Relaxed structures from a DFT study of the reaction Hf(NEtMe)4 → Hf(NEtMe)3* + NEtMe* (dissociative adsorption) on bare wurtzite ZnO(10-10)

They can include metastable forms and reference structures, such as a clean host or a free molecule. Learned potentials proposed many of the starting structures, and made any amorphous part.

A slab (64 O and 64 Zn atoms), relaxed in r2SCAN+rVV10 with the first 64 atoms held:
128
Lattice="12.9027 0 0 0 10.3924 0 0 0 32.5" pbc="T T F"
O 1.611 1.972 6
O 4.837 1.972 6
O 8.062 1.972 6
O 11.288 1.972 6
O 1.611 7.168 6
O 4.837 7.168 6
O 8.062 7.168 6
O 11.288 7.168 6
Zn 1.607 0.163 6.344
Zn 4.833 0.163 6.344
Zn 8.059 0.163 6.344
Zn 11.284 0.163 6.344
Zn 1.607 5.359 6.344
Zn 4.833 5.359 6.344
Zn 8.059 5.359 6.344
Zn 11.284 5.359 6.344
Zn 3.224 2.578 6.815
Zn 6.45 2.578 6.815
Zn 9.675 2.578 6.815
Zn 12.901 2.578 6.815
Zn 3.224 7.774 6.815
Zn 6.45 7.774 6.815
Zn 9.675 7.774 6.815
Zn 12.901 7.774 6.815
O 3.22 4.541 6.964
O 6.446 4.541 6.964
O 9.671 4.541 6.964
O 12.897 4.541 6.964
O 3.22 9.737 6.964
O 6.446 9.737 6.964
O 9.671 9.737 6.964
O 12.897 9.737 6.964
O 0.003 1.941 8.765
O 3.228 1.941 8.765
O 6.454 1.941 8.765
O 9.68 1.941 8.765
O 0.003 7.137 8.765
O 3.228 7.137 8.765
O 6.454 7.137 8.765
O 9.68 7.137 8.765
Zn -0.001 5.179 8.878
Zn 3.225 5.179 8.878
Zn 6.45 5.179 8.878
Zn 9.676 5.179 8.878
Zn -0.001 10.376 8.878
Zn 3.225 10.376 8.878
Zn 6.45 10.376 8.878
Zn 9.676 10.376 8.878
Zn 1.616 2.556 9.675
Zn 4.841 2.556 9.675
Zn 8.067 2.556 9.675
Zn 11.293 2.556 9.675
Zn 1.616 7.752 9.675
Zn 4.841 7.752 9.675
Zn 8.067 7.752 9.675
Zn 11.293 7.752 9.675
O 1.612 4.53 9.758
O 4.838 4.53 9.758
O 8.064 4.53 9.758
O 11.289 4.53 9.758
O 1.612 9.726 9.758
O 4.838 9.726 9.758
O 8.064 9.726 9.758
O 11.289 9.726 9.758
O 1.615 1.932 11.559
O 4.84 1.933 11.559
O 8.066 1.933 11.559
O 11.291 1.932 11.559
Zn 1.613 5.154 11.641
Zn 4.839 5.154 11.641
Zn 8.064 5.154 11.641
Zn 11.291 5.154 11.641
O 1.614 7.129 11.559
O 4.84 7.129 11.559
O 8.065 7.129 11.559
O 11.292 7.129 11.559
Zn 1.614 10.351 11.641
Zn 4.839 10.351 11.641
Zn 8.065 10.351 11.641
Zn 11.29 10.351 11.641
Zn 0.002 2.58 12.44
Zn 3.227 2.582 12.44
Zn 6.453 2.582 12.44
Zn 9.679 2.583 12.44
Zn 0.002 7.779 12.44
Zn 3.227 7.778 12.44
Zn 6.452 7.778 12.44
Zn 9.679 7.777 12.44
O 0 4.538 12.551
O 3.226 4.539 12.551
O 6.452 4.539 12.551
O 9.678 4.54 12.551
O 0.001 9.737 12.551
O 3.226 9.735 12.551
O 6.452 9.736 12.551
O 9.678 9.735 12.551
O 0.003 1.946 14.353
O 3.227 1.945 14.353
O 6.453 1.945 14.352
O 9.679 1.946 14.352
O 0.001 7.141 14.352
O 3.228 7.142 14.353
O 6.453 7.142 14.353
O 9.678 7.141 14.353
Zn 0 5.178 14.499
Zn 3.226 5.178 14.499
Zn 6.452 5.178 14.5
Zn 9.678 5.177 14.5
Zn 0.002 10.374 14.5
Zn 3.226 10.374 14.499
Zn 6.452 10.374 14.499
Zn 9.679 10.374 14.498
Zn 1.615 2.766 14.972
Zn 4.84 2.764 14.971
Zn 8.066 2.764 14.971
Zn 11.292 2.764 14.972
Zn 1.614 7.96 14.971
Zn 4.84 7.961 14.972
Zn 8.066 7.961 14.971
Zn 11.291 7.961 14.971
O 1.613 4.575 15.317
O 4.839 4.573 15.317
O 8.065 4.572 15.317
O 11.29 4.573 15.317
O 1.614 9.768 15.317
O 4.839 9.77 15.317
O 8.066 9.77 15.316
O 11.291 9.77 15.316

A slab (12 C, 32 H, 1 Hf, 4 N, 64 O and 64 Zn atoms), relaxed in r2SCAN+rVV10 with the first 64 atoms held:
177
Lattice="12.9027 0 0 0 10.3924 0 0 0 32.5" pbc="T T F"
O 1.611 1.972 6
O 4.837 1.972 6
O 8.062 1.972 6
O 11.288 1.972 6
O 1.611 7.168 6
O 4.837 7.168 6
O 8.062 7.168 6
O 11.288 7.168 6
Zn 1.607 0.163 6.344
Zn 4.833 0.163 6.344
Zn 8.059 0.163 6.344
Zn 11.284 0.163 6.344
Zn 1.607 5.359 6.344
Zn 4.833 5.359 6.344
Zn 8.059 5.359 6.344
Zn 11.284 5.359 6.344
Zn 3.224 2.578 6.815
Zn 6.45 2.578 6.815
Zn 9.675 2.578 6.815
Zn 12.901 2.578 6.815
Zn 3.224 7.774 6.815
Zn 6.45 7.774 6.815
Zn 9.675 7.774 6.815
Zn 12.901 7.774 6.815
O 3.22 4.541 6.964
O 6.446 4.541 6.964
O 9.671 4.541 6.964
O 12.897 4.541 6.964
O 3.22 9.737 6.964
O 6.446 9.737 6.964
O 9.671 9.737 6.964
O 12.897 9.737 6.964
O 0.003 1.941 8.765
O 3.228 1.941 8.765
O 6.454 1.941 8.765
O 9.68 1.941 8.765
O 0.003 7.137 8.765
O 3.228 7.137 8.765
O 6.454 7.137 8.765
O 9.68 7.137 8.765
Zn -0.001 5.179 8.878
Zn 3.225 5.179 8.878
Zn 6.45 5.179 8.878
Zn 9.676 5.179 8.878
Zn -0.001 10.376 8.878
Zn 3.225 10.376 8.878
Zn 6.45 10.376 8.878
Zn 9.676 10.376 8.878
Zn 1.616 2.556 9.675
Zn 4.841 2.556 9.675
Zn 8.067 2.556 9.675
Zn 11.293 2.556 9.675
Zn 1.616 7.752 9.675
Zn 4.841 7.752 9.675
Zn 8.067 7.752 9.675
Zn 11.293 7.752 9.675
O 1.612 4.53 9.758
O 4.838 4.53 9.758
O 8.064 4.53 9.758
O 11.289 4.53 9.758
O 1.612 9.726 9.758
O 4.838 9.726 9.758
O 8.064 9.726 9.758
O 11.289 9.726 9.758
O 11.292 1.935 11.547
O 11.294 7.121 11.536
O 1.588 1.933 11.572
O 4.838 1.934 11.568
O 8.08 1.933 11.559
Zn 1.615 5.158 11.638
Zn 4.838 5.152 11.641
Zn 8.06 5.166 11.637
Zn 11.297 5.151 11.633
O 1.611 7.135 11.56
O 4.847 7.131 11.563
O 8.086 7.145 11.572
Zn 1.602 10.352 11.64
Zn 4.845 10.351 11.645
Zn 8.074 10.355 11.64
Zn 11.276 10.368 11.615
Zn 3.21 2.572 12.438
Zn 6.466 2.575 12.439
Zn 3.225 7.775 12.436
Zn 6.464 7.783 12.434
Zn 12.882 7.765 12.447
Zn 9.704 2.603 12.46
Zn 12.867 2.575 12.495
O 0.007 4.531 12.534
O 9.675 4.561 12.534
Zn 9.722 7.752 12.48
O 3.223 9.736 12.547
O 12.871 9.734 12.547
O 3.227 4.532 12.552
O 6.451 4.536 12.551
O 6.462 9.743 12.569
O 9.692 9.722 12.561
O 9.688 1.933 14.311
O 3.252 7.129 14.35
O 12.875 7.126 14.31
O 3.203 1.939 14.366
O 6.474 1.942 14.365
O 12.86 1.929 14.388
O 6.462 7.149 14.356
O 9.771 7.168 14.38
Zn 9.664 10.382 14.43
Zn 12.884 10.366 14.424
Zn 12.86 5.136 14.465
Zn 3.228 5.16 14.494
Zn 6.446 5.176 14.493
Zn 9.727 5.168 14.473
Zn 3.201 10.361 14.491
Zn 6.476 10.369 14.518
Zn 4.839 2.742 14.948
Zn 8.104 2.792 14.939
Zn 8.114 7.901 14.946
Zn 1.571 2.763 14.959
Zn 1.602 7.875 14.97
Zn 4.849 7.98 14.953
O 1.567 9.71 15.247
O 11.29 4.492 15.297
O 1.599 4.577 15.313
O 4.84 4.551 15.32
O 8.081 4.61 15.292
O 8.101 9.724 15.332
O 4.833 9.788 15.325
Zn 11.256 2.581 15.387
Zn 11.372 7.735 15.365
O 11.265 9.833 15.502
H 1.202 6.528 16.654
H 8.871 1.364 16.838
H 1.087 1.188 16.992
H 9.157 3.11 17.155
N 10.893 1.862 17.258
H 10.033 6.025 17.307
H 9.274 7.625 17.266
N 11.396 7.669 17.343
C 9.445 2.083 17.438
H 1.12 8.203 17.375
C 0.961 7.132 17.542
H 8.309 9.675 17.571
Hf 11.363 10.027 17.56
H 2.186 10.36 17.572
C 10.103 7.05 17.692
H 12.669 2.853 17.793
H 11.247 3.867 17.77
H 12.225 5.785 17.786
C 1.411 0.671 17.907
C 12.436 6.843 17.986
C 11.611 2.879 18.074
H 1.677 6.806 18.3
H 2.797 2.255 18.352
N 0.262 10.329 18.427
H 9.128 1.929 18.473
C 8.483 9.656 18.652
H 9.948 7.031 18.778
C 2.031 1.675 18.873
H 8.098 8.699 19.028
N 9.888 9.859 18.965
H 7.864 0.058 19.095
H 12.361 6.968 19.078
H 1.294 2.371 19.275
C 11.493 2.753 19.586
H 1.476 9.054 19.6
H 2.518 1.174 19.711
C 0.553 9.646 19.676
H 11.954 1.834 19.947
H 10.455 2.776 19.923
H 12.651 8.952 19.936
H 12.006 3.595 20.058
C 10.103 10.003 20.398
H 0.67 10.339 20.519
H 11.103 0.011 20.578
H 9.405 0.368 20.792
H 10.672 7.966 20.884
H 8.947 8.284 21.08
C 9.942 8.714 21.201
H 10.094 8.907 22.266

A slab (12 C, 32 H, 1 Hf, 4 N, 64 O and 64 Zn atoms), relaxed in r2SCAN+rVV10 with the first 64 atoms held:
177
Lattice="12.9027 0 0 0 10.3924 0 0 0 32.5" pbc="T T F"
O 1.611 1.972 6
O 4.837 1.972 6
O 8.062 1.972 6
O 11.288 1.972 6
O 1.611 7.168 6
O 4.837 7.168 6
O 8.062 7.168 6
O 11.288 7.168 6
Zn 1.607 0.163 6.344
Zn 4.833 0.163 6.344
Zn 8.059 0.163 6.344
Zn 11.284 0.163 6.344
Zn 1.607 5.359 6.344
Zn 4.833 5.359 6.344
Zn 8.059 5.359 6.344
Zn 11.284 5.359 6.344
Zn 3.224 2.578 6.815
Zn 6.45 2.578 6.815
Zn 9.675 2.578 6.815
Zn 12.901 2.578 6.815
Zn 3.224 7.774 6.815
Zn 6.45 7.774 6.815
Zn 9.675 7.774 6.815
Zn 12.901 7.774 6.815
O 3.22 4.541 6.964
O 6.446 4.541 6.964
O 9.671 4.541 6.964
O 12.897 4.541 6.964
O 3.22 9.737 6.964
O 6.446 9.737 6.964
O 9.671 9.737 6.964
O 12.897 9.737 6.964
O 0.003 1.941 8.765
O 3.228 1.941 8.765
O 6.454 1.941 8.765
O 9.68 1.941 8.765
O 0.003 7.137 8.765
O 3.228 7.137 8.765
O 6.454 7.137 8.765
O 9.68 7.137 8.765
Zn -0.001 5.179 8.878
Zn 3.225 5.179 8.878
Zn 6.45 5.179 8.878
Zn 9.676 5.179 8.878
Zn -0.001 10.376 8.878
Zn 3.225 10.376 8.878
Zn 6.45 10.376 8.878
Zn 9.676 10.376 8.878
Zn 1.616 2.556 9.675
Zn 4.841 2.556 9.675
Zn 8.067 2.556 9.675
Zn 11.293 2.556 9.675
Zn 1.616 7.752 9.675
Zn 4.841 7.752 9.675
Zn 8.067 7.752 9.675
Zn 11.293 7.752 9.675
O 1.612 4.53 9.758
O 4.838 4.53 9.758
O 8.064 4.53 9.758
O 11.289 4.53 9.758
O 1.612 9.726 9.758
O 4.838 9.726 9.758
O 8.064 9.726 9.758
O 11.289 9.726 9.758
O 11.293 1.933 11.545
O 11.294 7.123 11.537
O 1.582 1.933 11.576
O 4.836 1.934 11.568
O 8.081 1.934 11.56
Zn 1.612 5.159 11.636
Zn 4.841 5.154 11.637
Zn 8.062 5.167 11.636
Zn 11.291 5.154 11.627
O 1.603 7.139 11.567
O 4.847 7.133 11.563
O 8.087 7.145 11.572
Zn 1.597 10.353 11.644
Zn 4.845 10.352 11.643
Zn 8.08 10.356 11.641
Zn 11.283 10.368 11.616
Zn 3.207 2.574 12.435
Zn 6.465 2.576 12.434
Zn 3.225 7.777 12.431
Zn 6.466 7.784 12.434
Zn 9.708 2.6 12.462
Zn 12.861 2.567 12.508
O 0 4.527 12.52
O 3.228 4.534 12.541
O 6.452 4.537 12.548
O 9.676 4.558 12.534
Zn 9.721 7.755 12.48
Zn 12.873 7.774 12.454
O 3.222 9.737 12.547
O 6.463 9.744 12.564
O 9.699 9.725 12.565
O 12.871 9.742 12.57
O 9.7 1.934 14.313
O 12.855 7.135 14.322
O 3.202 1.939 14.365
O 6.469 1.943 14.36
O 12.837 1.934 14.408
Zn 12.847 5.133 14.435
O 3.249 7.136 14.35
O 6.462 7.153 14.357
O 9.767 7.168 14.373
Zn 9.692 10.384 14.434
Zn 3.232 5.163 14.48
Zn 6.448 5.179 14.488
Zn 9.725 5.17 14.471
Zn 3.212 10.363 14.486
Zn 6.483 10.371 14.51
Zn 12.874 10.373 14.457
Zn 4.837 2.747 14.945
Zn 8.105 2.786 14.926
Zn 1.594 7.872 14.943
Zn 8.114 7.905 14.947
Zn 1.565 2.753 14.954
Zn 4.849 7.98 14.956
O 11.289 4.511 15.313
O 1.595 4.577 15.263
O 4.84 4.557 15.313
O 8.08 4.606 15.284
O 1.577 9.708 15.252
O 8.113 9.733 15.318
O 4.842 9.789 15.326
Zn 11.24 2.599 15.432
Zn 11.354 7.708 15.4
O 11.274 9.822 15.552
H 0.789 6.278 16.66
H 8.763 1.326 16.79
H 9.016 3.082 17.109
H 0.04 3.77 17.085
H 9.811 6.06 17.234
H 9.105 7.692 17.187
N 10.77 1.865 17.266
H 1.548 9.9 17.296
C 9.311 2.059 17.396
N 11.222 7.658 17.369
H 1.019 7.929 17.354
H 8.039 9.861 17.518
C 0.712 6.898 17.559
C 9.894 7.077 17.638
Hf 11.235 10.01 17.611
H 0.487 2.184 17.761
C 12.84 3.108 17.948
H 11.878 5.809 18.123
C 12.206 6.855 18.121
C 11.379 2.815 18.231
H 10.821 3.759 18.18
H 1.857 0.877 18.339
H 1.43 6.482 18.268
C 1.453 10.243 18.329
H 8.986 1.912 18.432
C 8.222 9.748 18.588
H 9.68 7.04 18.712
N 0.037 10.283 18.69
H 0.408 3.61 18.797
H 3.304 9.249 18.807
H 7.789 8.784 18.896
N 9.645 9.786 18.889
H 7.656 0.139 19.11
H 12.216 7.185 19.172
H 11.244 2.442 19.256
C 2.324 9.405 19.264
H 1.875 8.43 19.456
C 12.786 0.421 20.04
H 0.468 1.344 20.155
C 9.899 9.303 20.242
H 2.484 9.897 20.225
H 11.749 0.671 20.259
H 9.394 8.334 20.385
H 10.967 9.094 20.367
H 0.22 10.107 20.809
H 9.881 0.85 21.228
C 9.432 10.253 21.343
H 8.349 10.377 21.319
H 9.702 9.864 22.327

A slab (12 C, 32 H, 1 Hf, 4 N, 64 O and 64 Zn atoms), relaxed in r2SCAN+rVV10 with the first 64 atoms held:
177
Lattice="12.9027 0 0 0 10.3924 0 0 0 32.5" pbc="T T F"
O 1.611 1.972 6
O 4.837 1.972 6
O 8.062 1.972 6
O 11.288 1.972 6
O 1.611 7.168 6
O 4.837 7.168 6
O 8.062 7.168 6
O 11.288 7.168 6
Zn 1.607 0.163 6.344
Zn 4.833 0.163 6.344
Zn 8.059 0.163 6.344
Zn 11.284 0.163 6.344
Zn 1.607 5.359 6.344
Zn 4.833 5.359 6.344
Zn 8.059 5.359 6.344
Zn 11.284 5.359 6.344
Zn 3.224 2.578 6.815
Zn 6.45 2.578 6.815
Zn 9.676 2.578 6.815
Zn 12.901 2.578 6.815
Zn 3.224 7.774 6.815
Zn 6.45 7.774 6.815
Zn 9.676 7.774 6.815
Zn 12.901 7.774 6.815
O 3.22 4.541 6.964
O 6.446 4.541 6.964
O 9.672 4.541 6.964
O 12.897 4.541 6.964
O 3.22 9.737 6.964
O 6.446 9.737 6.964
O 9.672 9.737 6.964
O 12.897 9.737 6.964
O 0.003 1.941 8.765
O 3.228 1.941 8.765
O 6.454 1.941 8.765
O 9.68 1.941 8.765
O 0.003 7.137 8.765
O 3.228 7.137 8.765
O 6.454 7.137 8.765
O 9.68 7.137 8.765
Zn -0.001 5.179 8.878
Zn 3.225 5.179 8.878
Zn 6.45 5.179 8.878
Zn 9.676 5.179 8.878
Zn -0.001 10.376 8.878
Zn 3.225 10.376 8.878
Zn 6.45 10.376 8.878
Zn 9.676 10.376 8.878
Zn 1.616 2.556 9.675
Zn 4.841 2.556 9.675
Zn 8.067 2.556 9.675
Zn 11.293 2.556 9.675
Zn 1.616 7.752 9.675
Zn 4.841 7.752 9.675
Zn 8.067 7.752 9.675
Zn 11.293 7.752 9.675
O 1.612 4.53 9.758
O 4.838 4.53 9.758
O 8.064 4.53 9.758
O 11.289 4.53 9.758
O 1.612 9.726 9.758
O 4.838 9.726 9.758
O 8.064 9.726 9.758
O 11.289 9.726 9.758
O 11.287 1.937 11.55
O 11.296 7.12 11.537
O 1.594 1.936 11.565
O 4.842 1.938 11.57
O 8.094 1.936 11.575
Zn 11.288 5.148 11.633
Zn 1.62 5.165 11.636
Zn 4.839 5.152 11.64
Zn 8.062 5.158 11.636
O 1.602 7.144 11.571
O 4.838 7.131 11.56
O 8.073 7.137 11.563
Zn 1.604 10.357 11.639
Zn 4.837 10.356 11.643
Zn 8.074 10.358 11.638
Zn 11.298 10.371 11.613
Zn 3.211 2.58 12.439
Zn 6.472 2.573 12.444
Zn 3.224 7.782 12.433
Zn 6.456 7.782 12.43
Zn 9.709 7.77 12.441
Zn 9.717 2.571 12.514
Zn 12.869 2.601 12.475
O 6.45 4.533 12.548
O 9.672 4.529 12.521
O 0.007 4.559 12.532
Zn 12.871 7.751 12.474
O 9.704 9.738 12.55
O 3.228 4.54 12.552
O 3.22 9.742 12.561
O 6.456 9.742 12.554
O 12.884 9.72 12.551
O 12.862 1.943 14.333
O 6.434 7.139 14.346
O 9.733 7.132 14.306
Zn 12.9 0.002 14.413
O 3.209 1.949 14.364
O 6.481 1.942 14.375
O 9.722 1.932 14.411
Zn 9.719 5.141 14.443
O 3.234 7.149 14.356
O 12.858 7.149 14.375
Zn 9.685 10.374 14.427
Zn 12.871 5.145 14.477
Zn 3.227 5.174 14.498
Zn 6.444 5.169 14.489
Zn 3.21 10.379 14.504
Zn 6.477 10.365 14.5
Zn 1.595 7.929 14.931
Zn 8.097 7.871 14.922
Zn 4.844 2.749 14.952
Zn 1.567 2.769 14.951
Zn 8.109 2.778 14.974
Zn 4.841 7.986 14.963
O 11.289 4.491 15.274
O 1.605 4.589 15.304
O 4.838 4.558 15.319
O 8.077 4.6 15.289
Zn 11.278 7.702 15.348
O 8.107 9.7 15.261
O 1.572 9.751 15.293
O 4.841 9.795 15.332
Zn 11.308 2.587 15.467
O 11.303 9.796 15.477
H 0.802 1.29 16.784
H 9.902 4.008 17.14
H 9.399 6.179 17.072
H 8.909 7.9 17.062
H 8.253 0.593 17.168
H 0.555 3.037 17.164
N 11.705 1.806 17.303
N 10.982 7.607 17.309
C 0.266 2.003 17.423
H 11.653 5.611 17.412
H 1.127 8.559 17.375
H 9.075 2.489 17.52
C 9.592 7.168 17.509
Hf 11.267 9.912 17.524
H 0.009 6.813 17.556
H 2.497 0.196 17.741
H 7.181 8.799 17.794
C 9.745 3.255 17.914
C 11.891 6.581 17.871
H 6.137 10.202 17.947
H 3.36 9.111 18.132
C 8.22 0.272 18.213
H 0.621 1.82 18.441
C 11.064 2.652 18.35
C 1.23 8.95 18.393
C 7.028 9.721 18.357
C 2.528 9.751 18.437
H 11.746 3.472 18.608
H 9.315 7.128 18.569
N 9.528 10.113 18.553
N 0.008 9.676 18.715
H 8.029 1.161 18.836
H 9.231 3.732 18.753
H 1.328 8.08 19.064
H 10.921 2.07 19.271
C 11.858 6.46 19.388
H 6.822 9.463 19.397
H 2.751 10.123 19.438
H 12.603 5.732 19.718
H 10.887 6.119 19.752
H 12.087 7.418 19.859
C 9.579 9.635 19.926
H 8.812 8.878 20.124
H 10.539 9.16 20.142
C 0.025 10.2 20.067
H 0.856 0.503 20.237
H 12.013 0.362 20.287
H 9.435 0.06 20.651
H 0.116 9.397 20.818

A slab (12 C, 32 H, 1 Hf, 4 N, 64 O and 64 Zn atoms), relaxed in r2SCAN+rVV10 with the first 64 atoms held:
177
Lattice="12.9027 0 0 0 10.3924 0 0 0 32.5" pbc="T T F"
O 1.611 1.972 6
O 4.837 1.972 6
O 8.062 1.972 6
O 11.288 1.972 6
O 1.611 7.168 6
O 4.837 7.168 6
O 8.062 7.168 6
O 11.288 7.168 6
Zn 1.607 0.163 6.344
Zn 4.833 0.163 6.344
Zn 8.059 0.163 6.344
Zn 11.284 0.163 6.344
Zn 1.607 5.359 6.344
Zn 4.833 5.359 6.344
Zn 8.059 5.359 6.344
Zn 11.284 5.359 6.344
Zn 3.224 2.578 6.815
Zn 6.45 2.578 6.815
Zn 9.675 2.578 6.815
Zn 12.901 2.578 6.815
Zn 3.224 7.774 6.815
Zn 6.45 7.774 6.815
Zn 9.675 7.774 6.815
Zn 12.901 7.774 6.815
O 3.22 4.541 6.964
O 6.446 4.541 6.964
O 9.671 4.541 6.964
O 12.897 4.541 6.964
O 3.22 9.737 6.964
O 6.446 9.737 6.964
O 9.671 9.737 6.964
O 12.897 9.737 6.964
O 0.003 1.941 8.765
O 3.228 1.941 8.765
O 6.454 1.941 8.765
O 9.68 1.941 8.765
O 0.003 7.137 8.765
O 3.228 7.137 8.765
O 6.454 7.137 8.765
O 9.68 7.137 8.765
Zn -0.001 5.179 8.878
Zn 3.225 5.179 8.878
Zn 6.45 5.179 8.878
Zn 9.676 5.179 8.878
Zn -0.001 10.376 8.878
Zn 3.225 10.376 8.878
Zn 6.45 10.376 8.878
Zn 9.676 10.376 8.878
Zn 1.616 2.556 9.675
Zn 4.841 2.556 9.675
Zn 8.067 2.556 9.675
Zn 11.293 2.556 9.675
Zn 1.616 7.752 9.675
Zn 4.841 7.752 9.675
Zn 8.067 7.752 9.675
Zn 11.293 7.752 9.675
O 1.612 4.53 9.758
O 4.838 4.53 9.758
O 8.064 4.53 9.758
O 11.289 4.53 9.758
O 1.612 9.726 9.758
O 4.838 9.726 9.758
O 8.064 9.726 9.758
O 11.289 9.726 9.758
O 1.627 1.925 11.547
O 11.298 1.942 11.55
O 4.816 1.94 11.573
O 8.057 1.911 11.565
Zn 1.65 5.198 11.609
Zn 4.842 5.167 11.642
Zn 8.047 5.179 11.627
Zn 11.257 5.181 11.624
O 4.826 7.147 11.585
O 11.278 7.145 11.558
O 1.586 7.163 11.576
O 8.081 7.154 11.571
Zn 1.649 10.35 11.608
Zn 4.854 10.354 11.645
Zn 11.263 10.371 11.595
Zn 8.092 10.324 11.675
Zn 9.676 2.533 12.448
Zn 0.03 2.647 12.381
Zn 6.441 2.579 12.441
O 12.896 9.691 12.435
Zn 3.197 2.587 12.502
O 9.655 4.496 12.504
O 0.009 4.593 12.47
Zn 12.864 7.717 12.549
Zn 3.192 7.77 12.494
Zn 6.462 7.765 12.475
Zn 9.702 7.809 12.502
O 6.451 4.543 12.561
O 3.228 4.552 12.55
O 3.23 9.738 12.562
O 6.461 9.729 12.565
O 9.733 9.78 12.642
Zn 12.883 0.073 14.153
O 12.86 2.012 14.245
O 9.67 7.167 14.339
O 3.18 1.946 14.395
O 6.427 1.921 14.358
O 9.739 1.912 14.391
Zn 0.132 5.161 14.375
Zn 9.56 5.198 14.378
O 3.14 7.16 14.4
O 6.464 7.152 14.399
O 12.848 7.168 14.446
Zn 3.189 5.154 14.493
Zn 6.448 5.176 14.519
Zn 6.482 10.337 14.515
Zn 3.241 10.377 14.462
Zn 9.845 10.312 14.613
Zn 8.076 2.679 14.948
Zn 11.3 2.902 14.882
Zn 4.81 2.763 14.954
Zn 4.808 7.909 14.981
O 11.296 4.738 15.143
Zn 8.089 7.93 15.133
O 1.522 9.85 15.249
Zn 1.543 2.574 15.345
O 1.612 4.484 15.316
O 8.057 4.497 15.304
O 4.822 4.578 15.322
O 4.831 9.741 15.32
O 8.145 9.802 15.305
Zn 1.56 7.789 15.355
Zn 11.26 7.05 15.558
O 11.576 9.992 15.629
H 3.667 6.629 16.878
Hf 0.19 9.998 16.904
H 8.473 7.237 16.959
N 1.038 1.656 17.09
H 3.229 9.176 17.101
H 9.446 8.753 17.159
H 2.962 0.88 17.345
H 11.991 2.464 17.302
H 3.187 3.422 17.252
N 10.585 7.005 17.343
N 1.405 8.151 17.345
H 9.621 5.123 17.523
C 9.368 7.722 17.506
H 0.379 3.619 17.634
H 11.369 5.092 17.568
C 0.087 2.57 17.75
C 3.719 7.213 17.805
C 2.796 8.43 17.774
H 10.498 0.438 17.912
C 2.279 1.539 17.892
C 10.505 5.66 17.916
H 1.207 6.109 17.937
H 4.752 7.539 17.956
H 12.636 7.1 18.077
C 2.989 2.86 18.171
C 0.818 7.101 18.195
H 9.003 7.751 18.541
H 3.472 6.524 18.614
H 3.945 2.666 18.663
H 12.882 2.339 18.817
H 2.402 3.504 18.826
H 2.786 8.872 18.784
N 12.275 10.108 18.784
C 10.91 0.207 18.899
H 2.054 1.053 18.856
H 1.044 7.292 19.252
C 10.477 5.625 19.441
H 10.239 9.863 19.355
H 10.859 1.126 19.505
H 10.368 4.594 19.79
H 11.405 6.025 19.856
H 9.647 6.198 19.859
H 1.02 9.567 19.923
C -0.001 9.933 20.081
H 11.96 8.032 20.5
H 0.097 0.516 20.591
C 12.174 8.969 21.015
H 11.228 9.384 21.366
H 12.786 8.756 21.893
